Relaxed structures: Zn0.5625Cd0.4375Se/Zn0.4375Mg0.5625Se on Zn0.625Cd0.375Se(001)

Each layer is strained to the substrate's lattice, and an alloy is one quasirandom cell.

Bulk Zn0.4375Mg0.5625Se, strained in its (001) plane (9 Mg, 16 Se and 7 Zn atoms), relaxed in r2SCAN+rVV10:
32
Lattice="8.235 0 0 0 8.235 0 0 0 11.5777" pbc="T T T"
Zn 0.03 0.032 0.681
Mg 4.109 0.011 0.685
Zn 0.032 4.087 0.686
Mg 4.105 4.074 0.683
Se 6.244 0.007 2.079
Se 2.004 0.061 2.146
Se 6.247 4.12 2.093
Se 1.998 4.039 2.167
Zn 2.027 2.035 3.609
Mg 6.229 2.055 3.594
Mg 2.004 6.179 3.596
Mg 6.207 6.191 3.595
Se 4.064 2.072 4.993
Se 0.071 2.007 5.097
Se 4.105 6.185 5.054
Se 8.225 6.248 5.156
Mg 4.093 0.032 6.538
Mg 4.065 4.114 6.547
Zn 0.026 0.031 6.568
Mg 0.002 4.115 6.553
Se 6.238 0.054 7.964
Se 6.162 4.054 8.012
Se 1.996 8.231 8.038
Se 2.03 4.127 8.092
Zn 2.024 2.045 9.418
Zn 6.205 2.038 9.408
Mg 6.228 6.177 9.433
Zn 2.03 6.192 9.452
Se 4.116 2.037 10.727
Se 8.232 2.058 10.841
Se 4.069 6.17 10.806
Se 0.074 6.177 10.932

A superlattice of the two layers (11 Cd, 14 Mg, 48 Se and 23 Zn atoms), relaxed in r2SCAN:
96
Lattice="8.235 0 0 0 8.235 0 0 0 35.0062" pbc="T T T"
Zn 4.087 0.033 0.609
Zn 0.031 0.03 0.651
Zn 0.036 4.086 0.725
Cd 4.078 4.089 0.668
Se 6.161 0.029 1.928
Se 2.073 0.093 2.038
Se 6.269 4.118 2.12
Se 1.965 4.009 2.237
Zn 2.039 1.976 3.611
Cd 2.051 6.238 3.639
Cd 6.185 6.262 3.631
Cd 6.174 2.002 3.666
Se 0.121 1.927 5.131
Se 3.979 1.941 5.118
Se 4.12 6.282 5.257
Se 8.232 6.281 5.271
Zn 0.034 0.031 6.671
Zn 4.072 0.036 6.673
Cd 0.048 4.06 6.671
Cd 4.064 4.067 6.673
Se 6.18 0.122 7.979
Se 2.041 0.005 8.111
Se 6.174 4.002 8.222
Se 2.056 4.121 8.359
Zn 2.036 1.99 9.588
Zn 6.197 1.983 9.574
Zn 2.033 6.255 9.592
Cd 6.199 6.254 9.579
Se 4.118 1.917 10.899
Se 8.232 2.024 10.982
Se 4 6.304 11.026
Se 0.113 6.199 11.106
Zn 0.028 0.034 12.439
Zn 0.03 4.076 12.379
Cd 4.068 4.069 12.405
Zn 4.077 0.036 12.458
Se 6.179 0.002 13.741
Se 6.291 4.126 13.798
Se 2.04 0.125 13.865
Se 1.924 3.992 13.929
Zn 1.992 2.041 15.404
Cd 6.215 2.048 15.394
Cd 2.013 6.193 15.364
Cd 6.235 6.201 15.404
Se 3.999 2.068 16.811
Se 4.109 6.168 16.941
Se 0.093 2.05 16.975
Se 0.024 6.18 17.091
Mg 4.091 0.039 18.342
Zn 0.031 0.032 18.398
Zn 0.032 4.084 18.398
Mg 4.087 4.078 18.366
Se 6.219 0.023 19.753
Se 2.018 0.053 19.842
Se 6.231 4.101 19.772
Se 2.002 4.058 19.866
Mg 6.212 6.194 21.249
Zn 2.03 2.037 21.281
Mg 6.219 2.049 21.277
Mg 2.025 6.188 21.294
Se 4.065 2.066 22.666
Se 4.13 6.176 22.726
Se 0.069 2.006 22.759
Se 8.225 6.235 22.817
Zn 0.028 0.026 24.22
Mg 4.101 0.025 24.191
Mg 0.023 4.103 24.218
Mg 4.094 4.101 24.204
Se 6.239 0.058 25.612
Se 2.055 4.122 25.734
Se 6.18 4.057 25.665
Se 2.004 8.234 25.679
Zn 2.034 2.043 27.064
Zn 6.21 2.041 27.058
Zn 2.034 6.194 27.079
Mg 6.216 6.186 27.067
Se 4.123 2.043 28.376
Se 4.067 6.191 28.441
Se 0.004 2.061 28.479
Se 0.07 6.174 28.549
Zn 0.028 0.025 29.879
Mg 4.102 0.022 29.906
Zn 0.031 4.093 29.895
Mg 4.101 4.095 29.877
Se 1.987 0.059 31.344
Se 6.237 4.132 31.292
Se 6.255 8.227 31.284
Se 2.009 4.052 31.358
Zn 2.014 2.045 32.782
Mg 6.241 2.056 32.761
Mg 2.006 6.181 32.783
Mg 6.24 6.186 32.81
Se 4.071 1.968 34.113
Se 4.106 6.274 34.2
Se 0.064 2.082 34.283
Se 0.027 6.155 34.376
